Relaxed crystal structures

AlOI (Pca21), relaxed in r2SCAN+rVV10:
{"group": "Pca2_1", "cell": {"a": 5.768, "b": 9.328, "c": 5.042}, "sites": [["Al", "4a", 0.0975, 0.0793, 0], ["O", "4a", 0.1294, 0.028, 0.3438], ["I", "4a", 0.0025, 0.6708, 0.3979]]}

LuScO2I2 (C2/m), relaxed in r2SCAN+rVV10:
{"group": "C2/m", "cell": {"a": 19.571, "b": 3.923, "c": 7.38, "beta": 91.32}, "sites": [["Lu", "4i", 0.1933, 0, 0.123], ["Sc", "4i", 0.2049, 0, 0.623], ["O", "4i", 0.2555, 0, 0.3773], ["O", "4i", 0.2541, 0, 0.8741], ["I", "4i", 0.0824, 0, 0.8354], ["I", "4i", 0.3997, 0, 0.6468]]}

LuScO2I2 (Pmm2), relaxed in r2SCAN+rVV10:
{"group": "Pmm2", "cell": {"a": 4.038, "b": 3.778, "c": 9.55}, "sites": [["Sc", "1b", 0, 0.5, 0.087], ["Lu", "1c", 0.5, 0, 0.892], ["O", "1a", 0, 0, 0.974], ["O", "1d", 0.5, 0.5, 0.0197], ["I", "1a", 0, 0, 0.3165], ["I", "1d", 0.5, 0.5, 0.6529]]}

La4AuO4I3 (Amm2), relaxed in r2SCAN+rVV10:
{"group": "Amm2", "cell": {"a": 4.145, "b": 8.295, "c": 16.991}, "sites": [["La", "2a", 0, 0, 0], ["La", "2a", 0, 0, 0.4949], ["La", "4e", 0.5, 0.2439, 0.6371], ["Au", "2a", 0, 0, 0.7355], ["O", "2b", 0.5, 0, 0.0687], ["O", "2b", 0.5, 0, 0.5625], ["O", "4d", 0, 0.2468, 0.5656], ["I", "2a", 0, 0, 0.2398], ["I", "4e", 0.5, 0.2387, 0.8857]]}
